Relaxed structures from a DFT study of a neutral Sn atom on Si's site in H-covered Si(001)-2×1

They can include metastable forms, forms that only their symmetry keeps from distorting, and reference structures, such as a clean host or a free molecule. Many lattices were held, and may come from another functional. Learned potentials proposed many of the starting structures, and made any amorphous part.

A slab (48 H, 223 Si and 1 Sn atoms), relaxed in r2SCAN+rVV10 with the first 64 atoms held:
272
Lattice="15.3748 0 0 0 15.3748 0 0 0 32.5" pbc="T T F"
H 1.133 1.922 6
H 2.711 1.922 6
H 4.977 1.922 6
H 6.554 1.922 6
H 8.82 1.922 6
H 10.398 1.922 6
H 12.664 1.922 6
H 14.242 1.922 6
H 1.133 5.766 6
H 2.711 5.766 6
H 4.977 5.766 6
H 6.554 5.766 6
H 8.82 5.766 6
H 10.398 5.766 6
H 12.664 5.766 6
H 14.242 5.766 6
H 1.133 9.609 6
H 2.711 9.609 6
H 4.977 9.609 6
H 6.554 9.609 6
H 8.82 9.609 6
H 10.398 9.609 6
H 12.664 9.609 6
H 14.242 9.609 6
H 1.133 13.453 6
H 2.711 13.453 6
H 4.977 13.453 6
H 6.554 13.453 6
H 8.82 13.453 6
H 10.398 13.453 6
H 12.664 13.453 6
H 14.242 13.453 6
Si 0 1.922 6.968
Si 3.844 1.922 6.968
Si 7.687 1.922 6.968
Si 11.531 1.922 6.968
Si 0 5.766 6.968
Si 3.844 5.766 6.968
Si 7.687 5.766 6.968
Si 11.531 5.766 6.968
Si 0 9.609 6.968
Si 3.844 9.609 6.968
Si 7.687 9.609 6.968
Si 11.531 9.609 6.968
Si 0 13.453 6.968
Si 3.844 13.453 6.968
Si 7.687 13.453 6.968
Si 11.531 13.453 6.968
Si 0 0 8.327
Si 3.844 0 8.327
Si 7.687 0 8.327
Si 11.531 0 8.327
Si 0 3.844 8.327
Si 3.844 3.844 8.327
Si 7.687 3.844 8.327
Si 11.531 3.844 8.327
Si 0 7.687 8.327
Si 3.844 7.687 8.327
Si 7.687 7.687 8.327
Si 11.531 7.687 8.327
Si 0 11.531 8.327
Si 3.844 11.531 8.327
Si 7.687 11.531 8.327
Si 11.531 11.531 8.327
Si 1.922 0.002 9.678
Si 5.765 0 9.686
Si 9.609 0.001 9.679
Si 13.453 0 9.686
Si 1.922 3.844 9.679
Si 5.765 3.844 9.686
Si 9.609 3.844 9.679
Si 13.453 3.844 9.686
Si 1.922 7.687 9.679
Si 5.765 7.687 9.687
Si 9.609 7.688 9.68
Si 13.453 7.687 9.686
Si 1.922 11.529 9.678
Si 5.765 11.531 9.686
Si 9.609 11.531 9.679
Si 13.453 11.531 9.686
Si 1.922 1.923 11.033
Si 5.765 1.922 11.046
Si 9.609 1.922 11.033
Si 13.454 1.922 11.046
Si 1.922 5.765 11.032
Si 5.765 5.765 11.046
Si 9.609 5.766 11.034
Si 13.453 5.765 11.046
Si 1.923 9.608 11.033
Si 5.765 9.609 11.046
Si 9.61 9.609 11.034
Si 13.454 9.609 11.046
Si 1.922 13.453 11.026
Si 5.765 13.453 11.045
Si 9.61 13.453 11.032
Si 13.454 13.453 11.045
Si 0.009 1.923 12.398
Si 3.835 1.923 12.397
Si 7.695 1.922 12.397
Si 11.524 1.922 12.397
Si 0.009 5.765 12.396
Si 3.835 5.765 12.397
Si 7.694 5.765 12.397
Si 11.524 5.766 12.397
Si 0.009 9.608 12.397
Si 3.836 9.608 12.397
Si 7.695 9.609 12.396
Si 11.524 9.61 12.397
Si 0.013 13.452 12.391
Si 3.832 13.453 12.391
Si 7.695 13.453 12.395
Si 11.524 13.453 12.395
Si 7.698 -0.001 13.753
Si 11.521 -0.001 13.753
Si 0.013 3.845 13.756
Si 3.831 3.845 13.756
Si 7.698 3.844 13.755
Si 11.521 3.844 13.755
Si 0.013 7.686 13.755
Si 3.831 7.686 13.756
Si 7.698 7.687 13.755
Si 11.52 7.688 13.755
Si 0.017 11.533 13.75
Si 3.827 11.533 13.75
Si 7.698 11.532 13.753
Si 11.52 11.532 13.753
Si 0.018 15.372 13.75
Si 3.827 15.373 13.75
Si 1.922 0.001 15.141
Si 9.61 0 15.135
Si 1.922 3.845 15.141
Si 5.765 3.844 15.09
Si 9.609 3.843 15.136
Si 13.454 3.845 15.089
Si 1.922 7.686 15.141
Si 5.765 7.687 15.09
Si 9.609 7.689 15.136
Si 13.454 7.687 15.089
Si 1.922 11.529 15.141
Si 5.759 11.537 15.08
Si 9.609 11.532 15.135
Si 13.459 11.537 15.08
Si 5.759 15.368 15.08
Si 13.459 15.368 15.079
Si 5.754 1.913 16.424
Si 13.464 1.913 16.423
Si 5.766 5.765 16.441
Si 13.452 5.766 16.441
Si 5.755 9.618 16.425
Si 13.463 9.618 16.424
Si 5.762 13.453 16.436
Si 13.455 13.453 16.436
Si 1.922 1.924 16.511
Si 9.61 1.922 16.503
Si 1.921 5.765 16.511
Si 9.61 5.766 16.502
Si 1.921 9.606 16.511
Si 9.609 9.611 16.503
Si 1.922 13.452 16.506
Si 9.609 13.454 16.503
Si 3.881 1.923 17.833
Si 7.637 1.91 17.81
Si 11.582 1.911 17.809
Si 15.337 1.924 17.833
Si 3.88 5.765 17.834
Si 7.656 5.766 17.831
Si 11.562 5.767 17.831
Si 15.337 5.765 17.835
Si 3.881 9.607 17.833
Si 7.637 9.622 17.81
Si 11.581 9.622 17.81
Si 15.336 9.607 17.834
Si 3.878 13.452 17.831
Si 7.65 13.453 17.826
Si 11.568 13.454 17.826
Si 15.34 13.453 17.83
Si 3.892 0 19.189
Si 11.582 -0.001 19.184
Si 15.325 0 19.189
Si 3.899 3.846 19.196
Si 7.618 3.825 19.166
Si 11.6 3.826 19.165
Si 15.318 3.846 19.197
Si 3.899 7.684 19.196
Si 7.618 7.706 19.166
Si 11.599 7.707 19.166
Si 15.318 7.684 19.197
Si 3.892 11.53 19.189
Si 7.637 11.533 19.185
Si 11.582 11.533 19.184
Si 15.325 11.53 19.189
Si 7.636 15.373 19.185
Si 1.921 0.001 20.447
Si 9.609 3.71 20.358
Si 1.921 3.842 20.444
Si 1.921 7.689 20.444
Si 9.609 7.82 20.36
Si 1.921 11.53 20.447
Si 9.609 11.551 20.441
Si 9.609 15.354 20.44
Si 5.766 0 20.644
Si 13.451 0 20.644
Si 5.766 11.531 20.644
Si 13.451 11.532 20.644
Si 5.773 3.848 20.662
Si 13.444 3.849 20.662
Si 5.772 7.683 20.662
Si 13.443 7.684 20.663
Si 1.92 1.922 21.767
Si 9.608 1.88 21.766
Si 1.921 5.766 21.758
Sn 9.608 5.764 21.809
Si 1.92 9.609 21.767
Si 9.608 9.651 21.767
Si 1.92 13.453 21.765
Si 9.608 13.453 21.764
Si 5.765 1.92 22.045
Si 13.449 1.92 22.045
Si 5.766 9.612 22.045
Si 13.449 9.613 22.045
Si 5.764 13.453 22.039
Si 13.451 13.453 22.039
Si 5.752 5.765 22.081
Si 13.462 5.766 22.082
Si 0.111 1.922 23.268
Si 3.729 1.922 23.269
Si 7.802 1.923 23.269
Si 11.412 1.924 23.27
Si 0.131 5.766 23.264
Si 3.708 5.766 23.267
Si 0.111 9.609 23.269
Si 3.729 9.61 23.269
Si 7.802 9.608 23.27
Si 11.413 9.609 23.27
Si 0.111 13.453 23.266
Si 3.729 13.453 23.267
Si 7.799 13.453 23.264
Si 11.416 13.453 23.265
Si 7.671 5.766 23.476
Si 11.543 5.766 23.478
Si 0.717 -0.001 24.485
Si 3.121 -0.001 24.486
Si 10.809 -0.001 24.485
Si 0.717 3.843 24.488
Si 3.12 3.842 24.489
Si 0.718 7.689 24.488
Si 3.12 7.689 24.489
Si 0.717 11.532 24.486
Si 3.122 11.532 24.486
Si 8.404 11.533 24.485
Si 10.809 11.534 24.485
Si 8.404 15.373 24.484
Si 8.396 3.809 24.561
Si 10.816 3.809 24.562
Si 8.395 7.723 24.561
Si 10.816 7.723 24.562
H 0.18 -0.001 25.878
H 0.175 3.847 25.878
H 3.661 3.847 25.88
H 0.175 7.684 25.879
H 3.662 7.685 25.88
H 0.181 11.533 25.878
H 3.657 11.533 25.879
H 7.867 11.534 25.878
H 11.346 11.534 25.878
H 3.657 15.373 25.879
H 7.867 15.372 25.877
H 11.346 15.373 25.878
H 7.9 3.673 25.964
H 11.311 3.672 25.965
H 7.9 7.858 25.964
H 11.311 7.859 25.965

A slab (48 H, 223 Si and 1 Sn atoms), relaxed in r2SCAN+rVV10 with the first 64 atoms held:
272
Lattice="15.3748 0 0 0 15.3748 0 0 0 32.5" pbc="T T F"
H 1.133 1.922 6
H 2.711 1.922 6
H 4.977 1.922 6
H 6.554 1.922 6
H 8.82 1.922 6
H 10.398 1.922 6
H 12.664 1.922 6
H 14.242 1.922 6
H 1.133 5.766 6
H 2.711 5.766 6
H 4.977 5.766 6
H 6.554 5.766 6
H 8.82 5.766 6
H 10.398 5.766 6
H 12.664 5.766 6
H 14.242 5.766 6
H 1.133 9.609 6
H 2.711 9.609 6
H 4.977 9.609 6
H 6.554 9.609 6
H 8.82 9.609 6
H 10.398 9.609 6
H 12.664 9.609 6
H 14.242 9.609 6
H 1.133 13.453 6
H 2.711 13.453 6
H 4.977 13.453 6
H 6.554 13.453 6
H 8.82 13.453 6
H 10.398 13.453 6
H 12.664 13.453 6
H 14.242 13.453 6
Si 0 1.922 6.968
Si 3.844 1.922 6.968
Si 7.687 1.922 6.968
Si 11.531 1.922 6.968
Si 0 5.766 6.968
Si 3.844 5.766 6.968
Si 7.687 5.766 6.968
Si 11.531 5.766 6.968
Si 0 9.609 6.968
Si 3.844 9.609 6.968
Si 7.687 9.609 6.968
Si 11.531 9.609 6.968
Si 0 13.453 6.968
Si 3.844 13.453 6.968
Si 7.687 13.453 6.968
Si 11.531 13.453 6.968
Si 0 0 8.327
Si 3.844 0 8.327
Si 7.687 0 8.327
Si 11.531 0 8.327
Si 0 3.844 8.327
Si 3.844 3.844 8.327
Si 7.687 3.844 8.327
Si 11.531 3.844 8.327
Si 0 7.687 8.327
Si 3.844 7.687 8.327
Si 7.687 7.687 8.327
Si 11.531 7.687 8.327
Si 0 11.531 8.327
Si 3.844 11.531 8.327
Si 7.687 11.531 8.327
Si 11.531 11.531 8.327
Si 1.922 0 9.68
Si 5.766 0 9.686
Si 9.609 0 9.679
Si 13.453 0 9.681
Si 1.922 3.843 9.68
Si 5.765 3.843 9.686
Si 9.609 3.843 9.68
Si 13.453 3.843 9.685
Si 1.922 7.688 9.68
Si 5.765 7.688 9.686
Si 9.609 7.687 9.68
Si 13.453 7.687 9.685
Si 1.922 11.531 9.68
Si 5.765 11.532 9.686
Si 9.609 11.532 9.68
Si 13.453 11.531 9.686
Si 1.923 1.921 11.034
Si 5.765 1.921 11.045
Si 9.609 1.921 11.034
Si 13.453 1.918 11.04
Si 1.922 5.765 11.034
Si 5.765 5.766 11.045
Si 9.609 5.765 11.034
Si 13.453 5.765 11.043
Si 1.922 9.609 11.034
Si 5.765 9.61 11.045
Si 9.609 9.609 11.034
Si 13.453 9.609 11.043
Si 1.923 13.453 11.034
Si 5.766 13.454 11.045
Si 9.609 13.454 11.034
Si 13.453 13.456 11.041
Si 0.005 1.916 12.392
Si 3.838 1.921 12.398
Si 7.693 1.921 12.398
Si 11.527 1.917 12.392
Si 0.006 5.764 12.395
Si 3.837 5.765 12.397
Si 7.694 5.765 12.397
Si 11.525 5.765 12.395
Si 0.006 9.61 12.395
Si 3.837 9.61 12.398
Si 7.694 9.61 12.397
Si 11.525 9.61 12.395
Si 0.005 13.457 12.392
Si 3.838 13.454 12.398
Si 7.694 13.454 12.398
Si 11.527 13.457 12.393
Si 0.004 3.837 13.746
Si 11.526 3.838 13.746
Si 0.005 11.536 13.747
Si 11.526 11.536 13.746
Si 0.012 -0.001 13.757
Si 3.834 0 13.758
Si 7.697 0 13.758
Si 11.52 0 13.757
Si 3.833 3.843 13.754
Si 7.697 3.843 13.754
Si 0.01 7.687 13.753
Si 3.833 7.687 13.754
Si 7.699 7.688 13.754
Si 11.522 7.687 13.753
Si 3.833 11.532 13.755
Si 7.697 11.532 13.754
Si 1.924 0 15.141
Si 5.766 0 15.097
Si 9.608 0 15.14
Si 13.453 -0.001 15.092
Si 1.913 3.833 15.122
Si 5.765 3.844 15.093
Si 9.617 3.834 15.122
Si 13.452 3.842 15.089
Si 1.921 7.687 15.133
Si 5.766 7.688 15.089
Si 9.611 7.688 15.133
Si 13.453 7.686 15.091
Si 1.913 11.54 15.123
Si 5.765 11.531 15.093
Si 9.617 11.54 15.122
Si 13.453 11.53 15.089
Si 5.765 1.924 16.446
Si 13.452 1.922 16.44
Si 5.765 5.768 16.441
Si 13.452 5.764 16.44
Si 5.765 9.607 16.441
Si 13.453 9.608 16.44
Si 5.765 13.452 16.446
Si 13.452 13.451 16.441
Si 1.923 1.923 16.506
Si 9.606 1.923 16.505
Si 1.908 5.751 16.483
Si 9.622 5.751 16.483
Si 1.908 9.623 16.483
Si 9.623 9.623 16.483
Si 1.923 13.451 16.506
Si 9.607 13.451 16.505
Si 3.878 1.925 17.838
Si 7.651 1.925 17.838
Si 11.563 1.923 17.829
Si 15.341 1.923 17.83
Si 3.855 5.746 17.804
Si 7.675 5.746 17.805
Si 11.564 5.765 17.83
Si 15.34 5.765 17.83
Si 3.855 9.63 17.805
Si 7.675 9.631 17.805
Si 11.565 9.609 17.83
Si 15.34 9.609 17.831
Si 3.878 13.451 17.839
Si 7.652 13.451 17.838
Si 11.563 13.451 17.829
Si 15.341 13.45 17.83
Si 3.764 7.687 19.099
Si 7.765 7.688 19.099
Si 3.894 0.001 19.197
Si 7.637 0.001 19.197
Si 11.575 0 19.184
Si 15.33 0 19.185
Si 3.892 3.847 19.201
Si 7.638 3.847 19.201
Si 11.578 3.845 19.189
Si 15.328 3.845 19.19
Si 11.593 7.687 19.193
Si 15.311 7.687 19.193
Si 3.892 11.528 19.201
Si 7.638 11.529 19.201
Si 11.577 11.53 19.189
Si 15.327 11.529 19.19
Si 1.921 0.001 20.451
Si 9.61 0.001 20.451
Si 1.92 3.844 20.453
Si 9.611 3.845 20.453
Si 1.888 7.687 20.461
Si 9.641 7.688 20.461
Si 1.92 11.532 20.453
Si 9.61 11.532 20.453
Si 13.452 0 20.63
Si 13.452 3.846 20.642
Si 13.452 7.687 20.645
Si 13.452 11.53 20.642
Si 5.765 0 20.66
Si 5.765 3.814 20.667
Sn 5.764 7.687 20.682
Si 5.765 11.561 20.667
Si 1.919 1.923 21.773
Si 9.612 1.923 21.772
Si 1.928 5.76 21.782
Si 9.601 5.76 21.782
Si 1.928 9.616 21.782
Si 9.601 9.616 21.782
Si 1.919 13.454 21.772
Si 9.611 13.454 21.773
Si 13.452 1.917 22.026
Si 13.452 5.766 22.04
Si 13.451 9.609 22.039
Si 13.452 13.459 22.026
Si 5.765 1.906 22.06
Si 5.765 13.468 22.061
Si 5.765 5.623 22.184
Si 5.764 9.751 22.183
Si 0.101 1.917 23.262
Si 3.72 1.922 23.283
Si 7.811 1.922 23.283
Si 11.43 1.916 23.263
Si 3.705 5.734 23.331
Si 7.824 5.733 23.332
Si 0.108 5.761 23.275
Si 11.421 5.762 23.274
Si 0.107 9.613 23.272
Si 3.705 9.642 23.331
Si 7.824 9.642 23.331
Si 11.421 9.613 23.274
Si 0.101 13.458 23.262
Si 3.719 13.451 23.284
Si 7.81 13.451 23.284
Si 11.43 13.458 23.263
Si 0.704 0 24.487
Si 3.108 0 24.494
Si 8.42 -0.001 24.495
Si 10.824 0 24.487
Si 0.679 3.83 24.499
Si 3.076 3.817 24.533
Si 8.455 3.817 24.534
Si 10.852 3.831 24.498
Si 0.708 7.688 24.493
Si 3.115 7.688 24.514
Si 8.411 7.688 24.515
Si 10.818 7.688 24.493
Si 0.677 11.544 24.498
Si 10.853 11.544 24.499
Si 3.075 11.557 24.534
Si 8.456 11.557 24.535
H 0.159 0 25.877
H 3.639 -0.001 25.889
H 11.37 -0.001 25.876
H 0.111 3.825 25.88
H 3.607 3.797 25.928
H 7.925 3.795 25.929
H 11.419 3.827 25.879
H 0.164 7.689 25.883
H 3.634 7.689 25.914
H 7.893 7.688 25.915
H 11.363 7.689 25.883
H 0.11 11.546 25.879
H 11.419 11.548 25.88
H 3.604 11.575 25.929
H 7.926 11.577 25.93
H 7.888 15.373 25.89

A slab (48 H, 223 Si and 1 Sn atoms), relaxed in r2SCAN+rVV10 with the first 64 atoms held:
272
Lattice="15.3748 0 0 0 15.3748 0 0 0 32.5" pbc="T T F"
H 1.133 1.922 6
H 2.711 1.922 6
H 4.977 1.922 6
H 6.554 1.922 6
H 8.82 1.922 6
H 10.398 1.922 6
H 12.664 1.922 6
H 14.242 1.922 6
H 1.133 5.766 6
H 2.711 5.766 6
H 4.977 5.766 6
H 6.554 5.766 6
H 8.82 5.766 6
H 10.398 5.766 6
H 12.664 5.766 6
H 14.242 5.766 6
H 1.133 9.609 6
H 2.711 9.609 6
H 4.977 9.609 6
H 6.554 9.609 6
H 8.82 9.609 6
H 10.398 9.609 6
H 12.664 9.609 6
H 14.242 9.609 6
H 1.133 13.453 6
H 2.711 13.453 6
H 4.977 13.453 6
H 6.554 13.453 6
H 8.82 13.453 6
H 10.398 13.453 6
H 12.664 13.453 6
H 14.242 13.453 6
Si 0 1.922 6.968
Si 3.844 1.922 6.968
Si 7.687 1.922 6.968
Si 11.531 1.922 6.968
Si 0 5.766 6.968
Si 3.844 5.766 6.968
Si 7.687 5.766 6.968
Si 11.531 5.766 6.968
Si 0 9.609 6.968
Si 3.844 9.609 6.968
Si 7.687 9.609 6.968
Si 11.531 9.609 6.968
Si 0 13.453 6.968
Si 3.844 13.453 6.968
Si 7.687 13.453 6.968
Si 11.531 13.453 6.968
Si 0 0 8.327
Si 3.844 0 8.327
Si 7.687 0 8.327
Si 11.531 0 8.327
Si 0 3.844 8.327
Si 3.844 3.844 8.327
Si 7.687 3.844 8.327
Si 11.531 3.844 8.327
Si 0 7.687 8.327
Si 3.844 7.687 8.327
Si 7.687 7.687 8.327
Si 11.531 7.687 8.327
Si 0 11.531 8.327
Si 3.844 11.531 8.327
Si 7.687 11.531 8.327
Si 11.531 11.531 8.327
Si 1.922 0 9.674
Si 5.766 0 9.687
Si 9.609 0 9.679
Si 13.452 0 9.686
Si 1.922 3.843 9.678
Si 5.766 3.844 9.687
Si 9.609 3.844 9.68
Si 13.453 3.843 9.687
Si 1.922 7.687 9.678
Si 5.766 7.688 9.687
Si 9.609 7.687 9.68
Si 13.453 7.687 9.687
Si 1.922 11.531 9.678
Si 5.765 11.532 9.687
Si 9.609 11.531 9.68
Si 13.453 11.531 9.687
Si 1.922 1.918 11.027
Si 5.766 1.922 11.046
Si 9.609 1.921 11.033
Si 13.452 1.921 11.046
Si 1.922 5.765 11.031
Si 5.765 5.766 11.046
Si 9.609 5.765 11.035
Si 13.453 5.765 11.046
Si 1.922 9.609 11.031
Si 5.765 9.61 11.046
Si 9.609 9.609 11.035
Si 13.453 9.609 11.046
Si 1.922 13.457 11.027
Si 5.766 13.453 11.046
Si 9.609 13.454 11.033
Si 13.452 13.453 11.046
Si 0.011 1.916 12.391
Si 3.833 1.917 12.391
Si 7.696 1.921 12.398
Si 11.522 1.921 12.398
Si 0.009 5.764 12.395
Si 3.835 5.765 12.395
Si 7.695 5.765 12.398
Si 11.524 5.765 12.398
Si 0.009 9.609 12.395
Si 3.834 9.61 12.396
Si 7.694 9.61 12.398
Si 11.524 9.609 12.398
Si 0.011 13.457 12.391
Si 3.832 13.458 12.391
Si 7.696 13.453 12.398
Si 11.522 13.453 12.398
Si 0.019 3.837 13.745
Si 3.825 3.838 13.745
Si 0.019 11.537 13.745
Si 3.824 11.538 13.746
Si 0.011 -0.001 13.756
Si 3.831 0.001 13.756
Si 7.698 0 13.758
Si 11.519 0 13.758
Si 7.699 3.843 13.756
Si 11.519 3.842 13.756
Si 0.012 7.686 13.753
Si 3.83 7.687 13.753
Si 7.698 7.687 13.756
Si 11.521 7.687 13.756
Si 7.699 11.532 13.756
Si 11.519 11.531 13.756
Si 1.921 0 15.139
Si 5.764 0.001 15.092
Si 9.609 0 15.141
Si 13.452 -0.002 15.093
Si 1.921 3.842 15.137
Si 5.755 3.832 15.075
Si 9.609 3.846 15.141
Si 13.463 3.831 15.075
Si 1.921 7.687 15.138
Si 5.763 7.687 15.088
Si 9.609 7.688 15.137
Si 13.455 7.686 15.088
Si 1.921 11.532 15.138
Si 5.754 11.543 15.075
Si 9.609 11.528 15.141
Si 13.463 11.542 15.075
Si 5.762 1.922 16.441
Si 13.453 1.921 16.441
Si 5.749 5.749 16.417
Si 13.469 5.748 16.417
Si 5.748 9.626 16.417
Si 13.468 9.625 16.418
Si 5.762 13.454 16.44
Si 13.453 13.451 16.441
Si 1.92 1.922 16.507
Si 9.607 1.923 16.509
Si 1.922 5.764 16.506
Si 9.608 5.77 16.51
Si 1.92 9.609 16.506
Si 9.608 9.604 16.51
Si 1.92 13.453 16.507
Si 9.608 13.451 16.508
Si 3.876 1.922 17.833
Si 7.65 1.924 17.834
Si 11.565 1.924 17.833
Si 15.339 1.921 17.833
Si 7.627 5.748 17.805
Si 11.59 5.747 17.805
Si 3.878 5.764 17.832
Si 15.34 5.764 17.833
Si 3.876 9.61 17.831
Si 7.626 9.627 17.805
Si 11.59 9.627 17.805
Si 15.339 9.609 17.833
Si 3.877 13.453 17.833
Si 7.65 13.451 17.833
Si 11.565 13.45 17.833
Si 15.339 13.453 17.834
Si 7.488 7.688 19.103
Si 11.728 7.687 19.103
Si 3.891 0 19.192
Si 7.636 0 19.191
Si 11.579 0 19.191
Si 15.324 0 19.193
Si 3.891 3.844 19.192
Si 7.634 3.846 19.196
Si 11.581 3.846 19.196
Si 15.325 3.843 19.193
Si 3.877 7.687 19.195
Si 15.338 7.686 19.196
Si 3.89 11.531 19.191
Si 7.634 11.529 19.195
Si 11.581 11.529 19.196
Si 15.324 11.531 19.192
Si 1.92 0 20.45
Si 9.608 0 20.447
Si 1.921 3.843 20.45
Si 1.921 7.687 20.449
Si 1.92 11.531 20.449
Si 9.608 3.807 20.453
Sn 9.608 7.687 20.453
Si 9.607 11.569 20.453
Si 5.764 -0.001 20.65
Si 13.45 15.373 20.65
Si 5.762 3.841 20.651
Si 13.453 3.84 20.652
Si 5.729 7.687 20.662
Si 13.486 7.686 20.663
Si 5.761 11.532 20.651
Si 13.452 11.531 20.651
Si 1.919 1.921 21.77
Si 9.607 1.902 21.772
Si 1.92 5.765 21.769
Si 1.919 9.61 21.769
Si 1.919 13.453 21.77
Si 9.607 13.473 21.772
Si 9.607 5.623 21.883
Si 9.607 9.752 21.883
Si 5.764 1.92 22.048
Si 13.448 1.92 22.048
Si 5.763 13.452 22.048
Si 13.448 13.452 22.048
Si 5.767 5.756 22.056
Si 13.446 5.755 22.057
Si 5.766 9.617 22.056
Si 13.445 9.617 22.057
Si 0.11 1.92 23.272
Si 3.728 1.92 23.273
Si 7.8 1.919 23.276
Si 11.412 1.92 23.278
Si 7.778 5.731 23.337
Si 11.435 5.731 23.339
Si 0.113 5.762 23.272
Si 3.727 5.763 23.273
Si 0.111 9.609 23.272
Si 3.726 9.61 23.273
Si 7.778 9.643 23.337
Si 11.434 9.644 23.339
Si 0.11 13.451 23.271
Si 3.727 13.451 23.273
Si 7.8 13.453 23.276
Si 11.412 13.453 23.277
Si 8.402 -0.001 24.493
Si 10.808 -0.001 24.494
Si 0.717 3.841 24.492
Si 3.121 3.841 24.492
Si 0.716 7.686 24.489
Si 3.121 7.686 24.49
Si 8.402 7.687 24.5
Si 10.808 7.688 24.502
Si 0.715 11.531 24.492
Si 3.119 11.53 24.493
Si 0.715 15.373 24.49
Si 3.12 15.373 24.49
Si 8.397 3.811 24.552
Si 10.812 3.811 24.553
Si 8.397 11.563 24.552
Si 10.813 11.563 24.554
H 7.865 3.741 25.945
H 11.343 3.74 25.946
H 0.179 3.841 25.884
H 3.659 3.841 25.885
H 0.179 7.686 25.882
H 3.657 7.687 25.883
H 7.887 7.687 25.902
H 11.322 7.688 25.903
H 0.177 11.53 25.885
H 3.657 11.53 25.885
H 7.866 11.632 25.946
H 11.344 11.634 25.948
H 0.178 15.373 25.883
H 3.656 15.373 25.883
H 7.865 15.372 25.886
H 11.345 15.373 25.887
